Relaxed crystal structures

Nb3Co3N (Fd-3m), relaxed in PBEsol:
{"group": "Fd-3m", "origin": 2, "cell": {"a": 11.125}, "sites": [["Nb", "48f", 0.4244, 0.125, 0.125], ["Co", "16c", 0, 0, 0], ["Co", "32e", 0.2033, 0.2033, 0.2033], ["N", "16d", 0.5, 0.5, 0.5]]}

Mo3Fe3N (Fd-3m), relaxed in r2SCAN:
{"group": "Fd-3m", "origin": 2, "cell": {"a": 11.153}, "sites": [["Mo", "48f", 0.4318, 0.125, 0.125], ["Fe", "16c", 0, 0, 0], ["Fe", "32e", 0.2069, 0.2069, 0.2069], ["N", "16d", 0.5, 0.5, 0.5]]}
